Relaxed structures: Fm-3m Au(111) on I4/mcm Hf2Ge(112)

13 cells of Au(111) on 2 of Hf2Ge(112), with [13-4] along [11-1]; the film is strained by +2.4% and +1.9% in the plane and −2.8% along its normal. The learned potential PET-MAD placed the film on the substrate, for up to three pairs of terminations. DFT then relaxed up to 6 Å on each side of the interface, with the rest of the substrate held and the rest of the film rigid, and the same atoms of each slab alone.

The interface (Au65Ge24Hf48), relaxed in r2SCAN+rVV10:
137
Lattice="-10.683 0 0 -5.3415 -9.2995 0 0 0 38.4" pbc="T T F"
Ge -9.005 -0.011 7.347
Ge -3.664 -0.011 7.347
Ge -9.001 -4.639 7.353
Ge -3.659 -4.639 7.353
Hf -11.692 -8.473 7.546
Hf -6.35 -8.473 7.546
Hf -11.687 -5.488 7.549
Hf -6.345 -5.488 7.549
Hf -10.224 -2.322 8.189
Hf -4.882 -2.322 8.189
Hf -14.149 -6.974 8.856
Hf -8.807 -6.974 8.856
Ge -15.52 -9.282 9.698
Ge -10.179 -9.282 9.698
Ge -10.179 -4.669 9.697
Ge -4.838 -4.669 9.697
Hf -7.529 -3.777 9.723
Hf -2.187 -3.777 9.723
Hf -7.527 -0.877 9.718
Hf -2.185 -0.877 9.718
Hf -11.626 -6.974 10.378
Hf -6.285 -6.974 10.378
Hf -10.078 -2.324 11.268
Hf -4.736 -2.324 11.268
Ge -11.501 -9.295 11.997
Ge -6.16 -9.295 11.997
Hf -14.178 -8.416 12.009
Hf -8.836 -8.416 12.009
Hf -8.833 -5.538 12.004
Hf -3.491 -5.538 12.004
Ge -11.499 -4.655 11.998
Ge -6.158 -4.655 11.998
Hf -7.569 -2.325 12.699
Hf -2.228 -2.325 12.699
Hf -11.375 -6.975 13.567
Hf -6.033 -6.975 13.567
Ge -12.79 -4.65 14.277
Ge -7.448 -4.65 14.277
Hf -10.119 -3.767 14.277
Hf -4.777 -3.767 14.277
Hf -10.119 -0.882 14.277
Hf -4.777 -0.882 14.277
Ge -7.448 0 14.277
Ge -2.107 0 14.277
Hf -14.207 -6.977 14.995
Hf -8.868 -6.973 14.994
Hf -7.338 -2.325 15.869
Hf -1.995 -2.325 15.871
Hf -11.437 -8.424 16.601
Hf -6.101 -8.424 16.608
Hf -11.431 -5.543 16.606
Hf -6.093 -5.54 16.598
Ge -8.757 -4.624 16.56
Ge -3.416 -4.642 16.568
Ge -8.769 -0.014 16.584
Ge -3.426 -0.017 16.565
Hf -4.816 -2.337 17.348
Hf -10.159 -2.323 17.374
Hf -8.638 -6.963 18.023
Hf -13.964 -6.973 18.062
Hf -12.699 -3.812 18.828
Hf -7.372 -3.798 18.835
Hf -7.381 -0.883 18.84
Hf -2.078 -0.888 18.839
Ge -10.093 -4.651 18.897
Ge -4.779 -4.655 18.895
Ge -10.155 -0.013 18.921
Ge -4.791 -0.041 18.888
Hf -11.408 -6.988 19.639
Hf -6.157 -6.96 19.614
Hf -4.748 -2.357 20.459
Hf -10.086 -2.348 20.506
Au -13.818 -8.316 20.611
Au -8.646 -8.105 20.613
Au -3.218 -5.465 20.779
Au -8.551 -5.399 20.89
Au -0.897 -0.108 21.345
Au -11.205 -4.732 21.438
Au -2.208 -2.538 21.406
Au -7.509 -2.379 21.393
Au -5.954 -4.657 21.493
Au -5.894 -0.021 21.469
Au -5.108 -7.12 22.23
Au -12.255 -6.981 22.47
Au -9.166 -0.648 22.811
Au -3.45 -0.333 22.893
Au -7.978 -6.952 23.215
Au -4.42 -2.946 23.199
Au -10.143 -3.065 23.375
Au -7.793 -4.241 23.797
Au -13.181 -4.876 24.02
Au -6.755 -1.694 23.999
Au -6.205 -8.882 24.11
Au -10.297 -5.754 24.066
Au -10.896 -8.549 24.218
Au -5.381 -5.351 24.218
Au -1.865 -2.168 24.182
Au -14.12 -7.702 24.273
Au -15.423 -8.873 26.392
Au -12.547 -8.158 26.392
Au -9.671 -7.442 26.392
Au -6.795 -6.727 26.392
Au -3.919 -6.011 26.392
Au -11.726 -5.296 26.392
Au -8.849 -4.581 26.392
Au -5.973 -3.865 26.392
Au -3.097 -3.15 26.392
Au -10.904 -2.435 26.392
Au -8.027 -1.719 26.392
Au -5.151 -1.004 26.392
Au -2.275 -0.289 26.392
Au -9.261 -9.111 28.688
Au -6.385 -8.396 28.688
Au -14.192 -7.681 28.688
Au -11.315 -6.965 28.688
Au -8.439 -6.25 28.688
Au -5.563 -5.535 28.688
Au -13.37 -4.819 28.688
Au -10.494 -4.104 28.688
Au -7.617 -3.389 28.688
Au -4.741 -2.673 28.688
Au -1.865 -1.958 28.688
Au -9.672 -1.243 28.688
Au -6.796 -0.527 28.688
Au -10.904 -8.629 31.036
Au -8.028 -7.914 31.036
Au -5.151 -7.199 31.036
Au -12.958 -6.483 31.036
Au -10.082 -5.768 31.036
Au -7.206 -5.053 31.036
Au -4.33 -4.337 31.036
Au -12.136 -3.622 31.036
Au -9.26 -2.906 31.036
Au -6.384 -2.191 31.036
Au -3.508 -1.476 31.036
Au -0.632 -0.76 31.036
Au -8.438 -0.045 31.036

The strained slab of Fm-3m Au(111) alone (Au65), relaxed in r2SCAN+rVV10:
65
Lattice="-10.683 0 0 -5.3415 -9.2995 0 0 0 22.4" pbc="T T F"
Au -9.251 -9.108 6.607
Au -6.375 -8.393 6.607
Au -14.181 -7.678 6.607
Au -11.305 -6.962 6.607
Au -8.429 -6.247 6.607
Au -5.553 -5.532 6.607
Au -13.36 -4.816 6.607
Au -10.483 -4.101 6.607
Au -7.607 -3.385 6.607
Au -4.731 -2.67 6.607
Au -1.855 -1.955 6.607
Au -9.662 -1.239 6.607
Au -6.785 -0.524 6.607
Au -10.904 -8.622 8.917
Au -8.028 -7.907 8.917
Au -5.152 -7.192 8.917
Au -12.959 -6.476 8.917
Au -10.082 -5.761 8.917
Au -7.206 -5.045 8.917
Au -4.33 -4.33 8.917
Au -12.137 -3.615 8.917
Au -9.261 -2.899 8.917
Au -6.384 -2.184 8.917
Au -3.508 -1.469 8.917
Au -0.632 -0.753 8.917
Au -8.439 -0.038 8.917
Au -15.424 -8.86 11.198
Au -12.548 -8.145 11.198
Au -9.672 -7.43 11.198
Au -6.795 -6.714 11.198
Au -3.919 -5.999 11.198
Au -11.726 -5.284 11.198
Au -8.85 -4.568 11.198
Au -5.974 -3.853 11.198
Au -3.098 -3.138 11.198
Au -10.904 -2.422 11.198
Au -8.028 -1.707 11.198
Au -5.152 -0.992 11.198
Au -2.276 -0.276 11.198
Au -9.262 -9.099 13.495
Au -6.385 -8.384 13.495
Au -14.192 -7.668 13.495
Au -11.316 -6.953 13.495
Au -8.44 -6.237 13.495
Au -5.564 -5.522 13.495
Au -13.37 -4.807 13.495
Au -10.494 -4.091 13.495
Au -7.618 -3.376 13.495
Au -4.742 -2.661 13.495
Au -1.866 -1.945 13.495
Au -9.673 -1.23 13.495
Au -6.796 -0.515 13.495
Au -10.904 -8.617 15.842
Au -8.028 -7.901 15.842
Au -5.152 -7.186 15.842
Au -12.959 -6.471 15.842
Au -10.083 -5.755 15.842
Au -7.206 -5.04 15.842
Au -4.33 -4.325 15.842
Au -12.137 -3.609 15.842
Au -9.261 -2.894 15.842
Au -6.385 -2.179 15.842
Au -3.509 -1.463 15.842
Au -0.632 -0.748 15.842
Au -8.439 -0.033 15.842

The interface (Au65Ge24Hf48), relaxed in r2SCAN+rVV10:
137
Lattice="-10.683 0 0 -5.3415 -9.2995 0 0 0 38.4" pbc="T T F"
Hf -7.654 -2.326 7.352
Hf -2.312 -2.326 7.352
Ge -8.944 -4.655 7.689
Ge -3.603 -4.655 7.689
Ge -8.942 0.001 7.682
Ge -3.601 0.001 7.682
Hf -11.64 -8.554 7.922
Hf -6.299 -8.554 7.922
Hf -11.64 -5.405 7.924
Hf -6.298 -5.405 7.924
Hf -10.394 -2.324 8.665
Hf -5.052 -2.324 8.665
Hf -14.143 -6.975 9.226
Hf -8.802 -6.975 9.226
Ge -15.511 -9.279 10.136
Ge -10.169 -9.279 10.136
Ge -10.17 -4.671 10.136
Ge -4.828 -4.671 10.136
Hf -7.524 -3.771 10.124
Hf -2.182 -3.771 10.124
Hf -7.523 -0.88 10.122
Hf -2.181 -0.88 10.122
Hf -11.622 -6.974 10.771
Hf -6.28 -6.974 10.771
Hf -10.09 -2.324 11.743
Hf -4.748 -2.324 11.743
Hf -14.166 -8.417 12.409
Hf -8.825 -8.417 12.409
Hf -8.825 -5.532 12.409
Hf -3.483 -5.532 12.409
Ge -11.496 -4.65 12.409
Ge -6.154 -4.65 12.409
Ge -6.154 0 12.409
Ge -0.813 0 12.409
Hf -7.569 -2.325 13.119
Hf -2.228 -2.325 13.119
Hf -11.375 -6.975 13.988
Hf -6.033 -6.975 13.988
Ge -12.79 -4.65 14.697
Ge -7.448 -4.65 14.697
Hf -10.119 -3.767 14.697
Hf -4.777 -3.767 14.697
Hf -10.119 -0.882 14.697
Hf -4.777 -0.882 14.697
Ge -7.448 0 14.697
Ge -2.107 0 14.697
Hf -14.204 -6.979 15.399
Hf -8.856 -6.969 15.395
Hf -7.349 -2.325 16.338
Hf -2.006 -2.331 16.346
Hf -11.444 -8.412 16.971
Hf -6.106 -8.437 17.022
Hf -11.43 -5.508 17.012
Hf -6.098 -5.521 17.035
Ge -3.411 -4.66 16.992
Ge -8.742 -4.631 16.997
Ge -8.769 -0.009 16.972
Ge -3.412 -0.007 16.963
Hf -10.157 -2.32 17.743
Hf -4.811 -2.324 17.682
Hf -13.925 -6.991 18.493
Hf -8.588 -6.962 18.462
Ge -10.05 -9.254 19.196
Ge -15.406 -9.265 19.302
Ge -4.756 -4.677 19.349
Hf -12.719 -3.88 19.313
Hf -2.066 -0.853 19.285
Hf -7.36 -0.745 19.258
Ge -10.057 -4.614 19.363
Hf -7.396 -3.821 19.36
Hf -11.309 -6.944 19.891
Hf -6.062 -6.994 19.992
Au -4.949 -2.346 20.497
Au -10.379 -2.148 20.642
Au -13.967 -6.032 21.144
Au -8.56 -6.712 21.281
Au -12.573 -8.43 21.741
Au -2.47 -2.448 21.704
Au -7.508 -1.894 21.704
Au -9.959 -9.173 21.753
Au -7.208 -8.995 21.831
Au -11.555 -4.848 21.796
Au -5.952 -4.815 21.76
Au -15.252 -8.567 21.856
Au -8.852 -4.168 21.921
Au -4.142 -3.838 23.83
Au -5.095 -6.64 23.926
Au -12.976 -6.038 23.955
Au -9.164 -2.377 24.029
Au -3.367 -0.992 24.048
Au -10.837 -8.099 24.104
Au -7.911 -7.373 24.07
Au -10.018 -5.394 24.103
Au -11.972 -3.187 24.101
Au -6.126 -1.735 24.063
Au -0.501 -0.341 24.13
Au -13.681 -8.927 24.175
Au -7.093 -4.521 24.161
Au -9.15 -8.634 26.37
Au -6.274 -7.919 26.37
Au -14.081 -7.204 26.37
Au -11.204 -6.488 26.37
Au -8.328 -5.773 26.37
Au -5.452 -5.057 26.37
Au -2.576 -4.342 26.37
Au -10.383 -3.627 26.37
Au -7.506 -2.911 26.37
Au -4.63 -2.196 26.37
Au -1.754 -1.481 26.37
Au -9.561 -0.765 26.37
Au -6.685 -0.05 26.37
Au -7.506 -9.111 28.667
Au -15.312 -8.396 28.667
Au -12.436 -7.68 28.667
Au -9.56 -6.965 28.667
Au -6.684 -6.25 28.667
Au -3.808 -5.534 28.667
Au -11.614 -4.819 28.667
Au -8.738 -4.104 28.667
Au -5.862 -3.388 28.667
Au -2.986 -2.673 28.667
Au -10.793 -1.958 28.667
Au -7.916 -1.242 28.667
Au -5.04 -0.527 28.667
Au -13.67 -8.878 31.014
Au -10.793 -8.162 31.014
Au -7.917 -7.447 31.014
Au -5.041 -6.732 31.014
Au -12.848 -6.016 31.014
Au -9.972 -5.301 31.014
Au -7.095 -4.586 31.014
Au -4.219 -3.87 31.014
Au -12.026 -3.155 31.014
Au -9.15 -2.44 31.014
Au -6.274 -1.724 31.014
Au -3.397 -1.009 31.014
Au -0.521 -0.294 31.014

The interface (Au65Ge24Hf48), relaxed in r2SCAN+rVV10:
137
Lattice="-10.683 0 0 -5.3415 -9.2995 0 0 0 38.4" pbc="T T F"
Hf -14.274 -6.97 7.082
Hf -8.933 -6.97 7.082
Hf -7.533 -2.327 7.958
Hf -2.192 -2.327 7.958
Ge -8.949 -4.595 8.246
Ge -3.607 -4.595 8.246
Ge -8.948 -0.056 8.238
Ge -3.606 -0.056 8.238
Hf -11.638 -8.433 8.53
Hf -6.297 -8.433 8.53
Hf -11.638 -5.518 8.525
Hf -6.297 -5.518 8.525
Hf -10.33 -2.322 9.288
Hf -4.988 -2.322 9.288
Hf -14.124 -6.974 9.984
Hf -8.783 -6.974 9.984
Hf -7.535 -3.771 10.725
Hf -2.193 -3.771 10.725
Hf -7.533 -0.88 10.723
Hf -2.192 -0.88 10.723
Ge -15.531 -9.28 10.762
Ge -10.189 -9.28 10.762
Ge -10.19 -4.668 10.759
Ge -4.848 -4.668 10.759
Hf -11.623 -6.973 11.464
Hf -6.282 -6.973 11.464
Hf -10.089 -2.324 12.366
Hf -4.748 -2.324 12.366
Hf -14.166 -8.417 13.036
Hf -8.825 -8.417 13.036
Hf -8.825 -5.532 13.036
Hf -3.483 -5.532 13.036
Ge -11.496 -4.65 13.036
Ge -6.154 -4.65 13.036
Ge -6.154 0 13.036
Ge -0.813 0 13.036
Hf -7.569 -2.325 13.746
Hf -2.228 -2.325 13.746
Hf -11.375 -6.975 14.614
Hf -6.033 -6.975 14.614
Ge -12.809 -4.638 15.328
Ge -7.469 -4.64 15.33
Hf -10.134 -3.771 15.349
Hf -10.141 -0.882 15.341
Hf -4.791 -0.884 15.335
Ge -7.474 -0.014 15.327
Ge -2.127 -0.01 15.333
Hf -4.791 -3.77 15.352
Hf -14.221 -6.972 16.058
Hf -8.879 -6.983 16.068
Hf -7.378 -2.323 16.976
Hf -2.036 -2.32 16.968
Ge -14.136 -9.278 17.623
Hf -6.105 -8.452 17.585
Hf -11.446 -8.441 17.552
Hf -11.421 -5.502 17.568
Hf -6.069 -5.493 17.571
Ge -8.752 -4.671 17.643
Ge -8.792 -9.297 17.667
Ge -3.406 -4.664 17.653
Hf -10.194 -2.311 18.324
Hf -4.844 -2.345 18.34
Hf -14.073 -6.991 19.18
Hf -8.744 -6.989 19.189
Hf -12.686 -3.873 19.946
Hf -7.423 -0.781 19.861
Ge -10.18 -9.286 19.969
Ge -10.081 -4.707 19.956
Ge -4.727 -4.655 19.983
Hf -7.39 -3.855 19.952
Hf -2.085 -0.744 19.98
Ge -15.476 -9.246 20.076
Au -6.217 -6.9 20.122
Au -11.565 -7.044 20.158
Au -9.949 -2.368 21.121
Au -4.49 -2.218 21.206
Au -8.282 -5.79 21.88
Au -13.843 -5.687 21.855
Au -9.053 -8.467 22.039
Au -13.573 -8.436 21.951
Au -6.123 -8.808 22.212
Au -11.096 -5.163 22.24
Au -1.842 -2.349 22.213
Au -7.427 -2.137 22.184
Au -5.798 -4.488 22.305
Au -10.779 -9.133 24.203
Au -12.615 -6.921 24.189
Au -9.078 -3.54 24.205
Au -4.762 -7.606 24.311
Au -9.767 -6.443 24.317
Au -3.502 -1.893 24.297
Au -10.909 -1.296 24.3
Au -7.71 -8.538 24.425
Au -6.993 -5.684 24.406
Au -3.996 -4.82 24.389
Au -8.19 -0.511 24.369
Au -11.953 -3.985 24.474
Au -6.167 -2.72 24.473
Au -6.13 -8.909 26.662
Au -13.937 -8.194 26.662
Au -11.06 -7.479 26.662
Au -8.184 -6.763 26.662
Au -5.308 -6.048 26.662
Au -13.115 -5.332 26.662
Au -10.239 -4.617 26.662
Au -7.362 -3.902 26.662
Au -4.486 -3.187 26.662
Au -1.61 -2.471 26.662
Au -9.417 -1.756 26.662
Au -6.541 -1.04 26.662
Au -3.664 -0.325 26.662
Au -12.292 -8.671 28.958
Au -9.416 -7.955 28.958
Au -6.54 -7.24 28.958
Au -14.347 -6.525 28.958
Au -11.47 -5.809 28.958
Au -8.594 -5.094 28.958
Au -5.718 -4.379 28.958
Au -2.842 -3.663 28.958
Au -10.649 -2.948 28.958
Au -7.772 -2.233 28.958
Au -4.896 -1.517 28.958
Au -2.02 -0.802 28.958
Au -9.827 -0.087 28.958
Au -10.649 -9.153 31.306
Au -7.773 -8.438 31.306
Au -4.897 -7.722 31.306
Au -12.704 -7.007 31.306
Au -9.828 -6.292 31.306
Au -6.952 -5.576 31.306
Au -4.075 -4.861 31.306
Au -11.882 -4.146 31.306
Au -9.006 -3.43 31.306
Au -6.13 -2.715 31.306
Au -3.253 -2 31.306
Au -11.06 -1.284 31.306
Au -8.184 -0.569 31.306
